Relaxed crystal structures

SrZnS2 (P4/mbm), relaxed in r2SCAN:
{"group": "P4/mbm", "cell": {"a": 7.05, "c": 3.895}, "sites": [["Sr", "2a", 0, 0, 0], ["Zn", "2c", 0, 0.5, 0.5], ["S", "4h", 0.2162, 0.7162, 0.5]]}

SrZnS2 (P21/c), relaxed in r2SCAN:
{"group": "P2_1/c", "cell": {"a": 7.355, "b": 7.138, "c": 7.522, "beta": 98.26}, "sites": [["Sr", "4e", 0.3486, 0.0668, 0.2277], ["Zn", "4e", 0.1009, 0.8201, -0.1099], ["S", "4e", 0.0627, 0.3407, 0.3523], ["S", "4e", 0.6022, 0.2551, 0.0169]]}

SrZnS2 (P63mc), relaxed in r2SCAN:
{"group": "P6_3mc", "cell": {"a": 4.091, "c": 13.417}, "sites": [["S", "2b", "1/3", "2/3", 0], ["Zn", "2a", 0, 0, 0.0692], ["S", "2a", 0, 0, 0.2339], ["Sr", "2b", "1/3", "2/3", 0.3469]]}

SrCdS2 (P63mc), relaxed in r2SCAN:
{"group": "P6_3mc", "cell": {"a": 4.25, "c": 13.863}, "sites": [["S", "2b", "1/3", "2/3", 0], ["Cd", "2a", 0, 0, 0.079], ["S", "2a", 0, 0, 0.2536], ["Sr", "2b", "1/3", "2/3", 0.3557]]}

SrZnS2 (Pmn21), relaxed in r2SCAN:
{"group": "Pmn2_1", "cell": {"a": 4.061, "b": 75.981, "c": 6.121}, "sites": [["Zn", "2a", 0, 0.0071, -0.0075], ["S", "2a", 0, 0.006, 0.3735], ["Zn", "2a", 0, 0.0352, 0.4923], ["S", "2a", 0, 0.0363, 0.8734], ["Zn", "2a", 0.5, 0.0494, -0.0076], ["S", "2a", 0.5, 0.0484, 0.3735], ["Zn", "2a", 0.5, 0.0776, 0.4919], ["S", "2a", 0.5, 0.0785, 0.8732], ["Zn", "2a", 0, 0.0915, -0.0077], ["S", "2a", 0, 0.0909, 0.3735], ["Zn", "2a", 0, 0.1202, 0.4913], ["S", "2a", 0, 0.1205, 0.8727], ["Zn", "2a", 0.5, 0.1334, -0.0084], ["S", "2a", 0.5, 0.1337, 0.3732], ["Zn", "2a", 0.5, 0.1632, 0.4915], ["S", "2a", 0.5, 0.1623, 0.8719], ["Zn", "2a", 0, 0.1752, -0.0109], ["S", "2a", 0, 0.1772, 0.3706], ["Zn", "2a", 0, 0.2062, 0.5], ["S", "2a", 0, 0.2035, 0.8704], ["Sr", "2a", 0.5, 0.2282, 0.9361], ["S", "2a", 0.5, 0.2253, 0.4252], ["Sr", "2a", 0, 0.2557, 0.4318], ["S", "2a", 0, 0.257, 0.9307], ["Sr", "2a", 0.5, 0.2851, 0.9307], ["S", "2a", 0.5, 0.2844, 0.4306], ["Sr", "2a", 0, 0.3134, 0.4304], ["S", "2a", 0, 0.3138, 0.9304], ["Sr", "2a", 0.5, 0.3423, 0.9303], ["S", "2a", 0.5, 0.3421, 0.4303], ["Sr", "2a", 0, 0.3709, 0.4302], ["S", "2a", 0, 0.371, 0.9301], ["Sr", "2a", 0.5, 0.3996, 0.9301], ["S", "2a", 0.5, 0.3996, 0.4301], ["Sr", "2a", 0, 0.4283, 0.4301], ["S", "2a", 0, 0.4283, 0.9301], ["Sr", "2a", 0.5, 0.457, 0.9301], ["S", "2a", 0.5, 0.457, 0.4301], ["Sr", "2a", 0, 0.4856, 0.4301], ["S", "2a", 0, 0.4857, 0.9301]]}

SrZnS2 (Cmc21), relaxed in r2SCAN:
{"group": "Cmc2_1", "cell": {"a": 4.079, "b": 152.317, "c": 6.102}, "sites": [["Zn", "4a", 0, 0.0069, -0.0035], ["S", "4a", 0, 0.0077, 0.3781], ["Zn", "4a", 0.5, 0.0142, 0.4965], ["S", "4a", 0.5, 0.0133, 0.8781], ["Zn", "4a", 0.5, 0.0279, -0.0033], ["S", "4a", 0.5, 0.0288, 0.3782], ["Zn", "4a", 0, 0.0353, 0.4966], ["S", "4a", 0, 0.0344, 0.8781], ["Zn", "4a", 0, 0.0489, -0.003], ["S", "4a", 0, 0.0499, 0.3784], ["Zn", "4a", 0.5, 0.0564, 0.4967], ["S", "4a", 0.5, 0.0553, 0.8779], ["Zn", "4a", 0.5, 0.0698, -0.0023], ["S", "4a", 0.5, 0.071, 0.3786], ["Zn", "4a", 0, 0.0777, 0.4972], ["S", "4a", 0, 0.0761, 0.8775], ["Zn", "4a", 0, 0.0904, -0.0008], ["S", "4a", 0, 0.0923, 0.3784], ["Zn", "4a", 0.5, 0.0989, 0.5], ["S", "4a", 0.5, 0.0966, 0.8781], ["Sr", "4a", 0.5, 0.1149, 0.9553], ["S", "4a", 0.5, 0.1144, 0.4484], ["Sr", "4a", 0, 0.1283, 0.4532], ["S", "4a", 0, 0.1286, 0.9522], ["Sr", "4a", 0.5, 0.143, 0.9526], ["S", "4a", 0.5, 0.1428, 0.4526], ["Sr", "4a", 0, 0.1571, 0.4527], ["S", "4a", 0, 0.1571, 0.9527], ["Sr", "4a", 0.5, 0.1714, 0.9527], ["S", "4a", 0.5, 0.1714, 0.4527], ["Sr", "4a", 0, 0.1857, 0.4528], ["S", "4a", 0, 0.1857, 0.9528], ["Sr", "4a", 0.5, 0.2, 0.9528], ["S", "4a", 0.5, 0.2, 0.4528], ["Sr", "4a", 0, 0.2143, 0.4528], ["S", "4a", 0, 0.2143, 0.9528], ["Sr", "4a", 0.5, 0.2286, 0.9529], ["S", "4a", 0.5, 0.2286, 0.4528], ["Sr", "4a", 0, 0.2429, 0.4529], ["S", "4a", 0, 0.2429, 0.9528]]}

SrZnS2 (Pmn21), relaxed in r2SCAN:
{"group": "Pmn2_1", "cell": {"a": 4.058, "b": 30.512, "c": 6.139}, "sites": [["Zn", "2a", 0, 0.0149, -0.009], ["S", "2a", 0, 0.0182, 0.372], ["Zn", "2a", 0, 0.0912, 0.492], ["S", "2a", 0, 0.0871, 0.8716], ["Zn", "2a", 0.5, 0.1196, -0.0105], ["S", "2a", 0.5, 0.1257, 0.3702], ["Zn", "2a", 0.5, 0.1975, 0.5015], ["S", "2a", 0.5, 0.1901, 0.8705], ["Sr", "2a", 0, 0.2516, 0.9388], ["S", "2a", 0, 0.2451, 0.4275], ["Sr", "2a", 0.5, 0.3203, 0.4348], ["S", "2a", 0.5, 0.3236, 0.9336], ["Sr", "2a", 0, 0.3936, 0.9339], ["S", "2a", 0, 0.3917, 0.4338], ["Sr", "2a", 0.5, 0.4637, 0.4339], ["S", "2a", 0.5, 0.4651, 0.9338]]}

SrZnS2 (Pca21), relaxed in r2SCAN:
{"group": "Pca2_1", "cell": {"a": 6.252, "b": 49.844, "c": 6.148}, "sites": [["Zn", "4a", 0.0847, 0.0201, -0.0029], ["S", "4a", 0.0691, 0.0195, 0.3721], ["Zn", "4a", 0.5852, 0.0587, -0.0021], ["S", "4a", 0.5689, 0.0596, 0.3726], ["Zn", "4a", 0.0839, 0.0995, -0.0036], ["S", "4a", 0.07, 0.098, 0.3715], ["Zn", "4a", 0.5851, 0.1367, -0.0009], ["S", "4a", 0.57, 0.1393, 0.373], ["Zn", "4a", 0.0882, 0.1791, 0], ["S", "4a", 0.0672, 0.1756, 0.3723], ["S", "4a", -0.0004, 0.2282, 0.9436], ["Sr", "4a", -0.0089, 0.2301, 0.4498], ["S", "4a", 0.5009, 0.2899, 0.9466], ["Sr", "4a", 0.4981, 0.2892, 0.447], ["S", "4a", 0.0003, 0.3495, 0.9466], ["Sr", "4a", -0.0004, 0.3497, 0.4466], ["S", "4a", 0.5001, 0.4098, 0.9467], ["Sr", "4a", 0.4999, 0.4098, 0.4467], ["S", "4a", 0, 0.4699, 0.9468], ["Sr", "4a", 0, 0.4699, 0.4468]]}

SrZnS2 (C2/c), relaxed in r2SCAN:
{"group": "C2/c", "cell": {"a": 10.934, "b": 10.366, "c": 13.564, "beta": 99.14}, "sites": [["Sr", "8f", 0.4202, 0.2208, 0.109], ["Sr", "8f", 0.2413, 0.0917, 0.6273], ["Zn", "8f", 0.4097, 0.1778, 0.8527], ["Zn", "8f", 0.1409, 0.0662, 0.3511], ["S", "4e", 0, 0.931, 0.25], ["S", "4e", 0, 0.4676, 0.25], ["S", "8f", 0.2213, 0.429, 0.0484], ["S", "8f", 0.2345, 0.1804, 0.2373], ["S", "8f", 0.4285, 0.2827, 0.5439]]}

SrZnS2 (Pca21), relaxed in r2SCAN:
{"group": "Pca2_1", "cell": {"a": 6.253, "b": 39.906, "c": 6.15}, "sites": [["Sr", "4a", 0.0001, 0.0376, 0], ["Sr", "4a", 0.0004, 0.8875, 0], ["Sr", "4a", 0.0019, 0.1881, 0.0005], ["Sr", "4a", 0.0088, 0.738, 0.0034], ["Zn", "4a", 0.0839, 0.425, 0.0502], ["Zn", "4a", 0.0849, 0.6214, 0.0527], ["Zn", "4a", 0.0848, 0.5239, 0.0513], ["Zn", "4a", 0.0881, 0.3257, 0.0536], ["S", "4a", 0.0003, 0.1128, 0], ["S", "4a", 0.0004, 0.7356, 0.4971], ["S", "4a", 0.0001, 0.9625, 0], ["S", "4a", 0.0009, 0.8127, 0], ["S", "4a", 0.0673, 0.3301, 0.4258], ["S", "4a", 0.0693, 0.5253, 0.426], ["S", "4a", 0.0702, 0.427, 0.4251], ["S", "4a", 0.0702, 0.6246, 0.4265]]}
